Relaxed structures: P213 PdGa(110) on P-4m2 Ga2AsP(100) [zincblende (110)]

2 cells of PdGa(110) on 3 of Ga2AsP(100), with [1-10] along [011]; the film is strained by −1.5% and −2.0% in the plane and +2.0% along its normal. The learned potential PET-MAD placed the film on the substrate, for up to three pairs of terminations. DFT then relaxed up to 6 Å on each side of the interface, with the rest of the substrate held and the rest of the film rigid, and the same atoms of each slab alone.

The interface (18 As, 68 Ga, 18 P and 32 Pd atoms), relaxed in r2SCAN+rVV10:
136
Lattice="3.9122 5.5611 0 -7.8245 5.5611 0 0 0 50.4" pbc="T T F"
As 0 0.17 6.869
As -3.912 5.731 6.869
As 0 5.731 6.869
Ga -5.869 4.547 7.604
Ga -1.956 4.547 7.604
Ga 1.956 4.547 7.604
Ga 0.007 1.435 8.991
Ga -3.906 6.996 8.991
Ga 0.007 6.996 8.991
P -1.951 2.784 9.138
P -5.863 8.345 9.138
P -1.951 8.345 9.138
As 0.004 0.038 11.03
As -3.908 5.599 11.03
As 0.004 5.599 11.03
Ga -1.952 4.15 11.088
Ga 1.96 4.15 11.088
Ga -1.952 9.711 11.088
Ga 0 1.439 13.016
P -1.956 2.781 13.016
P 1.956 2.781 13.016
Ga -3.912 7 13.016
Ga 0 7 13.016
P -1.956 8.342 13.016
As 0 0 14.972
Ga -1.956 4.122 14.972
Ga 1.956 4.122 14.972
As -3.912 5.561 14.972
As 0 5.561 14.972
Ga -1.956 9.683 14.972
Ga 0 1.439 16.928
P -1.956 2.781 16.928
P 1.956 2.781 16.928
Ga -3.912 7 16.928
Ga 0 7 16.928
P -1.956 8.342 16.928
As 0 0 18.884
Ga -1.956 4.122 18.884
Ga 1.956 4.122 18.884
As -3.912 5.561 18.884
As 0 5.561 18.884
Ga -1.956 9.683 18.884
Ga 0 1.439 20.84
P -1.956 2.781 20.84
P 1.956 2.781 20.84
Ga -3.912 7 20.84
Ga 0 7 20.84
P -1.956 8.342 20.84
As 0 0 22.796
Ga -1.956 4.122 22.796
Ga 1.956 4.122 22.796
As -3.912 5.561 22.796
As 0 5.561 22.796
Ga -1.956 9.683 22.796
Ga -0.004 1.442 24.745
P -1.959 2.786 24.742
P -5.864 8.31 24.672
P -1.949 8.337 24.736
Ga -3.901 6.986 24.788
Ga 0.004 6.999 24.784
Ga 1.972 4.131 26.544
Ga -1.989 4.137 26.686
As -7.816 5.565 26.687
Ga -1.94 9.698 26.661
As -0.002 5.549 26.767
As -3.919 5.598 26.812
P -5.849 8.333 28.434
P -1.972 2.756 28.58
P -1.872 8.268 28.553
Ga -0.012 1.417 28.689
Ga 0.112 6.753 28.932
Ga -3.828 6.896 28.948
Ga 1.801 4.526 29.998
Ga -2.639 9.621 30.249
Ga -1.681 3.947 30.617
Pd -4.11 3.064 30.663
Pd -0.204 0.283 30.886
Ga -5.69 6.713 30.93
Pd -3.402 5.83 31.329
Pd -0.192 5.805 31.281
Pd 0.523 3.025 31.642
Pd -4.316 8.605 31.904
Ga -1.84 7.568 32.314
Pd -1.985 1.927 32.465
Pd -5.884 4.609 32.611
Ga 1.936 4.942 32.633
Ga -3.531 3.882 33.088
Ga 0.305 1.097 33.28
Ga -0.629 3.907 33.624
Ga -4.497 6.628 33.612
Pd -2.124 5.833 34.201
Ga 0.23 6.681 34.188
Pd 1.792 3.029 34.333
Ga -3.659 9.415 34.324
Pd 2.483 5.816 35.039
Pd -1.384 8.578 35.003
Pd -2.387 3.054 35.275
Pd -6.282 5.809 35.323
Pd -0.03 4.646 36.018
Pd -3.942 7.426 36.018
Ga 0 2.124 36.056
Ga -3.912 4.905 36.056
Ga 2.312 3.863 36.689
Ga -1.601 6.643 36.689
Ga 1.33 6.666 37.123
Ga -2.582 9.447 37.123
Pd -0.197 0.267 37.804
Pd -4.109 3.048 37.804
Ga -1.72 3.868 37.778
Ga -5.632 6.648 37.778
Pd 0.562 3.02 38.482
Pd -3.35 5.801 38.482
Pd -0.404 5.824 38.811
Pd -4.316 8.604 38.811
Pd -1.985 1.89 39.515
Pd -5.897 4.67 39.515
Ga 1.948 4.924 39.571
Ga -1.964 7.705 39.571
Ga 0.324 1.065 40.213
Ga -3.588 3.846 40.213
Ga -0.613 3.885 40.604
Ga -4.525 6.666 40.604
Pd 1.768 3.022 41.186
Pd -2.144 5.803 41.186
Ga 0.274 6.67 41.402
Ga -3.638 9.45 41.402
Pd 2.522 5.77 42.043
Pd -1.39 8.55 42.043
Pd -2.36 3.086 42.274
Pd -6.272 5.866 42.274
Ga -0.092 2.108 43.007
Pd 0.025 4.625 42.955
Ga -4.004 4.889 43.007
Pd -3.888 7.406 42.955
Ga 2.339 3.729 43.616
Ga -1.573 6.51 43.616

The strained slab of P213 PdGa(110) alone (32 Ga and 32 Pd atoms), relaxed in r2SCAN+rVV10:
64
Lattice="3.9122 5.5611 0 -7.8245 5.5611 0 0 0 26.88" pbc="T T F"
Ga 1.5 6.784 6.723
Ga -2.412 9.566 6.724
Ga -1.707 4.011 7.303
Ga -5.62 6.792 7.302
Pd -0.143 0.283 7.382
Pd -4.054 3.063 7.381
Pd 0.51 3.019 8.074
Pd -3.403 5.799 8.073
Pd -0.372 5.869 8.276
Pd -4.285 8.649 8.276
Ga -1.967 7.675 8.949
Ga 1.946 4.895 8.95
Pd -1.956 1.905 9.156
Pd -5.869 4.686 9.157
Ga 0.367 1.102 9.749
Ga -3.545 3.883 9.749
Ga -0.599 3.944 10.138
Ga -4.511 6.724 10.137
Pd 1.776 3.069 10.816
Pd -2.136 5.85 10.816
Ga 0.23 6.679 10.807
Ga -3.682 9.459 10.807
Pd 2.513 5.83 11.543
Pd -1.399 8.61 11.543
Pd -2.36 3.071 11.862
Pd -6.273 5.851 11.862
Pd -0.025 4.679 12.549
Pd -3.937 7.46 12.549
Ga 0.005 2.158 12.587
Ga -3.907 4.938 12.587
Ga 2.316 3.896 13.22
Ga -1.596 6.677 13.22
Ga 1.335 6.7 13.654
Ga -2.578 9.48 13.654
Pd -0.192 0.301 14.335
Pd -4.104 3.081 14.335
Ga -1.716 3.901 14.308
Ga -5.628 6.682 14.308
Pd 0.566 3.053 15.013
Pd -3.346 5.834 15.013
Pd -0.399 5.857 15.342
Pd -4.311 8.638 15.342
Pd -1.98 1.923 16.046
Pd -5.892 4.704 16.046
Ga 1.953 4.957 16.102
Ga -1.96 7.738 16.102
Ga 0.328 1.099 16.744
Ga -3.584 3.879 16.744
Ga -0.608 3.919 17.135
Ga -4.52 6.699 17.135
Pd 1.773 3.056 17.717
Pd -2.139 5.836 17.717
Ga 0.279 6.703 17.933
Ga -3.633 9.484 17.933
Pd 2.527 5.803 18.574
Pd -1.385 8.584 18.574
Pd -2.355 3.119 18.805
Pd -6.267 5.9 18.805
Ga -0.087 2.142 19.538
Pd 0.029 4.658 19.486
Ga -3.999 4.922 19.538
Pd -3.883 7.439 19.486
Ga 2.344 3.763 20.147
Ga -1.568 6.543 20.147

The interface (18 As, 68 Ga, 18 P and 32 Pd atoms), relaxed in r2SCAN+rVV10:
136
Lattice="3.9122 5.5611 0 -7.8245 5.5611 0 0 0 50.4" pbc="T T F"
As 0 0.17 7.012
As -3.912 5.731 7.012
As 0 5.731 7.012
Ga -5.869 4.547 7.748
Ga -1.956 4.547 7.748
Ga 1.956 4.547 7.748
Ga 0.007 1.435 9.134
Ga -3.906 6.996 9.134
Ga 0.007 6.996 9.134
P -1.951 2.784 9.281
P -5.863 8.345 9.281
P -1.951 8.345 9.281
As 0.004 0.038 11.174
Ga -1.952 4.15 11.232
Ga 1.96 4.15 11.232
As -3.908 5.599 11.174
As 0.004 5.599 11.174
Ga -1.952 9.711 11.232
Ga 0 1.439 13.159
P -1.956 2.781 13.159
P 1.956 2.781 13.159
Ga -3.912 7 13.159
Ga 0 7 13.159
P -1.956 8.342 13.159
As 0 0 15.115
Ga -1.956 4.122 15.115
Ga 1.956 4.122 15.115
As -3.912 5.561 15.115
As 0 5.561 15.115
Ga -1.956 9.683 15.115
Ga 0 1.439 17.071
P -1.956 2.781 17.071
P 1.956 2.781 17.071
Ga -3.912 7 17.071
Ga 0 7 17.071
P -1.956 8.342 17.071
As 0 0 19.027
Ga -1.956 4.122 19.027
Ga 1.956 4.122 19.027
As -3.912 5.561 19.027
As 0 5.561 19.027
Ga -1.956 9.683 19.027
Ga 0 1.439 20.983
P -1.956 2.781 20.983
P 1.956 2.781 20.983
Ga -3.912 7 20.983
Ga 0 7 20.983
P -1.956 8.342 20.983
As 0 0 22.94
Ga -1.956 4.122 22.94
Ga 1.956 4.122 22.94
As -3.912 5.561 22.94
As 0 5.561 22.94
Ga -1.956 9.683 22.94
P -5.883 8.281 24.833
Ga -0.022 1.407 24.917
P -1.952 2.775 24.903
Ga -3.886 7.019 24.853
P -1.925 8.345 24.895
Ga 0.014 6.974 24.956
Ga 1.871 4.034 26.761
Ga -1.938 4.135 26.844
Ga -5.805 4.165 26.82
As -3.854 5.609 26.804
As -3.965 11.005 26.831
As 0.023 5.561 26.978
Ga -3.732 7.378 28.461
P -5.94 8.146 28.663
P -2.053 2.799 28.825
Ga -0.219 1.129 28.878
P -1.833 8.641 28.901
Ga 0.392 6.393 29.337
Pd 1.964 4.354 30.206
Pd -1.919 6.82 30.332
Ga -0.298 3.497 30.387
Ga -4.278 5.908 30.5
Pd -6.552 7.032 30.945
Pd -2.614 4.099 30.955
Pd -5.694 4.063 31.101
Pd -1.635 1.37 31.211
Ga -4.004 10.636 31.861
Pd -0.088 5.419 31.985
Ga -0.147 7.894 31.966
Pd -4.071 8.093 32.013
Ga 1.494 3.421 32.665
Ga -2.421 6.095 32.707
Ga -1.448 3.351 33.082
Ga -5.418 6.114 33.08
Pd 0.067 1.415 33.699
Pd -3.886 4.185 33.68
Ga 1.61 6.154 33.714
Ga -2.338 8.908 33.705
Pd -4.574 9.795 34.441
Pd -0.674 6.993 34.459
Pd 0.297 4.214 34.754
Pd -3.623 6.969 34.762
Pd -2.069 2.591 35.455
Ga -2.069 5.109 35.512
Pd -5.987 5.375 35.473
Ga -5.975 7.906 35.492
Ga -0.484 0.616 36.121
Ga -4.396 3.397 36.121
Ga 0.498 6.155 36.555
Ga -3.415 8.935 36.555
Ga -0.365 3.392 37.209
Pd 2.024 4.212 37.236
Ga -4.277 6.172 37.209
Pd -1.888 6.992 37.236
Pd -2.649 4.232 37.981
Pd -6.562 7.013 37.981
Pd -1.677 1.438 38.232
Pd -5.59 4.218 38.232
Pd -0.104 5.366 38.965
Ga -0.12 7.898 39.002
Pd -4.016 8.146 38.965
Ga -4.032 10.679 39.002
Ga 1.495 3.405 39.67
Ga -2.417 6.186 39.67
Ga -1.447 3.382 40.068
Ga -5.36 6.163 40.068
Pd 0.06 1.452 40.682
Pd -3.852 4.233 40.682
Ga 1.597 6.157 40.696
Ga -2.316 8.937 40.696
Pd -0.658 7.037 41.502
Pd -4.57 9.818 41.502
Pd 0.328 4.17 41.81
Pd -3.584 6.95 41.81
Pd -2.049 2.616 42.452
Ga -1.991 5.133 42.502
Pd -5.962 5.397 42.452
Ga -5.904 7.913 42.502
Ga -0.348 0.782 43.169
Ga -4.261 3.563 43.169
Ga 1.015 5.929 43.421
Ga -2.897 8.71 43.421

The strained slab of P213 PdGa(110) alone (32 Ga and 32 Pd atoms), relaxed in r2SCAN+rVV10:
64
Lattice="3.9122 5.5611 0 -7.8245 5.5611 0 0 0 26.88" pbc="T T F"
Ga -0.371 3.232 6.843
Ga -4.282 6.013 6.843
Pd 1.957 4.104 6.988
Pd -1.954 6.884 6.988
Pd -2.607 4.17 7.562
Pd -6.519 6.951 7.561
Pd -1.657 1.338 7.857
Pd -5.568 4.119 7.857
Ga -0.066 7.803 8.375
Ga -3.978 10.584 8.371
Pd -0.102 5.273 8.549
Pd -4.014 8.054 8.549
Ga 1.517 3.288 9.266
Ga -2.395 6.068 9.265
Ga -1.449 3.258 9.636
Ga -5.361 6.039 9.636
Pd 0.088 1.327 10.294
Pd -3.824 4.108 10.294
Ga 1.62 6.07 10.26
Ga -2.293 8.851 10.26
Pd -0.652 6.928 11.02
Pd -4.564 9.708 11.02
Pd 0.311 4.142 11.316
Pd -3.601 6.923 11.316
Pd -2.044 2.515 12.036
Pd -5.956 5.295 12.036
Ga -2.052 5.041 12.078
Ga -5.964 7.822 12.078
Ga -0.459 0.54 12.692
Ga -4.371 3.321 12.692
Ga 0.523 6.079 13.126
Ga -3.389 8.859 13.126
Ga -0.339 3.316 13.78
Pd 2.049 4.136 13.807
Ga -4.252 6.096 13.78
Pd -1.863 6.916 13.807
Pd -2.624 4.156 14.552
Pd -6.537 6.937 14.552
Pd -1.652 1.362 14.803
Pd -5.564 4.142 14.803
Pd -0.079 5.289 15.536
Pd -3.991 8.07 15.536
Ga -0.095 7.822 15.573
Ga -4.007 10.603 15.573
Ga 1.52 3.329 16.241
Ga -2.392 6.11 16.241
Ga -1.422 3.306 16.639
Ga -5.335 6.087 16.639
Pd 0.085 1.376 17.253
Pd -3.827 4.157 17.253
Ga 1.622 6.081 17.267
Ga -2.29 8.861 17.267
Pd -0.633 6.961 18.073
Pd -4.545 9.742 18.073
Pd 0.353 4.093 18.381
Pd -3.559 6.874 18.381
Pd -2.024 2.54 19.023
Pd -5.936 5.321 19.023
Ga -1.966 5.057 19.074
Ga -5.879 7.837 19.074
Ga -0.323 0.706 19.74
Ga -4.236 3.486 19.74
Ga 1.04 5.853 19.992
Ga -2.872 8.634 19.992

The interface (18 As, 68 Ga, 18 P and 32 Pd atoms), relaxed in r2SCAN+rVV10:
136
Lattice="3.9122 5.5611 0 -7.8245 5.5611 0 0 0 50.4" pbc="T T F"
P -1.956 2.947 6.911
P 1.956 2.947 6.911
P -1.956 8.508 6.911
Ga -0.001 1.808 7.452
Ga -3.914 7.369 7.452
Ga -0.001 7.369 7.452
Ga -1.951 4.116 8.979
Ga 1.961 4.116 8.979
As -3.907 5.553 9.022
As 0.005 5.552 9.022
Ga -1.951 9.678 8.979
As -3.907 11.114 9.022
Ga 0.002 1.443 10.993
P -1.955 2.796 10.98
P 1.958 2.796 10.98
Ga -3.91 7.005 10.993
Ga 0.002 7.005 10.993
P -1.955 8.357 10.98
As 0 0 12.94
Ga -1.956 4.122 12.94
Ga 1.956 4.122 12.94
As -3.912 5.561 12.94
As 0 5.561 12.94
Ga -1.956 9.683 12.94
Ga 0 1.439 14.896
P -1.956 2.781 14.896
P 1.956 2.781 14.896
Ga -3.912 7 14.896
Ga 0 7 14.896
P -1.956 8.342 14.896
As 0 0 16.853
Ga -1.956 4.122 16.853
Ga 1.956 4.122 16.853
As -3.912 5.561 16.853
As 0 5.561 16.853
Ga -1.956 9.683 16.853
Ga 0 1.439 18.809
P -1.956 2.781 18.809
P 1.956 2.781 18.809
Ga -3.912 7 18.809
Ga 0 7 18.809
P -1.956 8.342 18.809
As 0 0 20.765
Ga -1.956 4.122 20.765
Ga 1.956 4.122 20.765
As -3.912 5.561 20.765
As 0 5.561 20.765
Ga -1.956 9.683 20.765
Ga 0 1.439 22.721
P -1.956 2.781 22.721
P 1.956 2.781 22.721
Ga -3.912 7 22.721
Ga 0 7 22.721
P -1.956 8.342 22.721
As -0.004 5.537 24.643
Ga -1.967 4.123 24.664
Ga 1.963 4.128 24.696
As -7.815 5.559 24.661
As -3.913 5.575 24.682
Ga -1.945 9.688 24.693
Ga 0.025 1.47 26.583
P -1.957 2.765 26.588
Ga -0.003 6.995 26.558
Ga -3.938 7.056 26.612
P 1.948 2.833 26.697
P -1.948 8.346 26.661
As -3.779 10.996 28.429
As -0.002 5.525 28.535
As -3.929 5.579 28.515
Ga -2.021 4.046 28.582
Ga -1.807 9.421 28.828
Ga 2.096 3.963 28.855
Ga -0.135 7.6 29.915
Ga -0.576 1.226 30.235
Pd -5.928 5.808 30.575
Ga -3.532 6.706 30.648
Pd -2.002 3.052 30.846
Ga 0.349 3.893 30.887
Pd -5.206 8.592 31.283
Pd -2.096 8.586 31.325
Pd -1.246 5.813 31.464
Pd 1.696 5.802 31.894
Ga -3.675 10.38 32.276
Pd -3.775 4.696 32.394
Pd 0.135 1.836 32.554
Ga 0.129 7.709 32.569
Ga -5.347 6.637 33.023
Ga -1.491 3.9 33.2
Ga -2.408 6.673 33.507
Ga 1.535 3.832 33.562
Ga -5.476 3.898 34.122
Pd -3.911 8.596 34.125
Pd -0.026 5.804 34.262
Ga 2.356 6.642 34.273
Pd -7.103 5.785 34.931
Pd -3.225 3.03 34.964
Pd -4.175 5.834 35.191
Pd -0.26 3.03 35.251
Pd 2.083 4.639 35.945
Pd -1.83 7.42 35.945
Ga -1.8 4.899 35.983
Ga -5.712 7.679 35.983
Ga 0.512 6.637 36.616
Ga -3.4 9.418 36.616
Ga -0.47 1.099 37.05
Ga -4.382 3.879 37.05
Pd -1.997 3.042 37.731
Ga 0.392 3.861 37.704
Pd -5.909 5.822 37.731
Ga -3.52 6.642 37.704
Pd -1.238 5.794 38.409
Pd -5.15 8.575 38.409
Pd 1.708 5.817 38.737
Pd -2.204 8.598 38.737
Pd 0.127 1.883 39.442
Pd -3.785 4.664 39.442
Ga 0.148 7.698 39.498
Ga -3.764 10.479 39.498
Ga -1.476 3.839 40.14
Ga -5.388 6.62 40.14
Ga 1.499 3.879 40.531
Ga -2.413 6.66 40.531
Pd -0.032 5.796 41.113
Pd -3.944 8.577 41.113
Ga -1.525 1.102 41.328
Ga -5.438 3.883 41.328
Pd -3.19 2.983 41.97
Pd -7.102 5.763 41.97
Pd -0.248 3.079 42.201
Pd -4.16 5.86 42.201
Pd 2.137 4.619 42.881
Ga -1.892 4.882 42.934
Pd -1.775 7.399 42.881
Ga -5.804 7.663 42.934
Ga 0.539 6.504 43.543
Ga -3.373 9.284 43.543
